Relaxed crystal structures

Gd2Ti2O5Se2 (I4/mmm), relaxed in r2SCAN:
{"group": "I4/mmm", "cell": {"a": 3.825, "c": 24.073}, "sites": [["Gd", "4e", 0, 0, 0.3428], ["Ti", "4e", 0, 0, 0.0747], ["Se", "4e", 0, 0, 0.2016], ["O", "8g", 0, 0.5, 0.0931], ["O", "2a", 0, 0, 0]]}

BaTi8Sn7O24 (R3), relaxed in r2SCAN:
{"group": "R3", "cell": {"a": 10.203, "c": 21.179}, "sites": [["Ba", "3a", 0, 0, 0.3732], ["Sn", "9b", 0.5, 0.0033, 0.3979], ["Sn", "3a", 0, 0, 0.602], ["Sn", "9b", 0.4956, -0.0088, 0.6018], ["Ti", "3a", 0, 0, 0.1734], ["Ti", "9b", 0.4975, -0.0024, 0.1666], ["Ti", "3a", 0, 0, 0.8305], ["Ti", "9b", 0.4974, 0.0006, 0.8311], ["O", "9b", 0.8323, 0.9868, 0.2213], ["O", "9b", 0.3355, 0.9891, 0.2184], ["O", "9b", 0.8328, 0.4878, 0.2166], ["O", "9b", 0.3332, 0.4924, 0.2142], ["O", "9b", 0.1648, 0.0094, 0.783], ["O", "9b", 0.6649, 0.0096, 0.7831], ["O", "9b", 0.1713, 0.5124, 0.7864], ["O", "9b", 0.6664, 0.5284, 0.7811]]}

TiTa3S6 (P6322), relaxed in r2SCAN:
{"group": "P6_322", "cell": {"a": 5.757, "c": 12.582}, "sites": [["Ti", "2c", "1/3", "2/3", 0.25], ["Ta", "2a", 0, 0, 0], ["Ta", "4f", "1/3", "2/3", 0.9982], ["S", "12i", 0.3317, -0.0014, 0.375]]}

Lu2Ti2O5Se2 (R3m), relaxed in r2SCAN:
{"group": "R3m", "cell": {"a": 3.446, "c": 50.483}, "sites": [["Ti", "3a", 0, 0, 0], ["Ti", "3a", 0, 0, 0.8345], ["Lu", "3a", 0, 0, 0.3962], ["Lu", "3a", 0, 0, 0.2705], ["O", "3a", 0, 0, 0.3333], ["O", "3a", 0, 0, 0.0367], ["O", "3a", 0, 0, 0.9632], ["O", "3a", 0, 0, 0.7446], ["O", "3a", 0, 0, 0.5887], ["Se", "3a", 0, 0, 0.4701], ["Se", "3a", 0, 0, 0.1988]]}
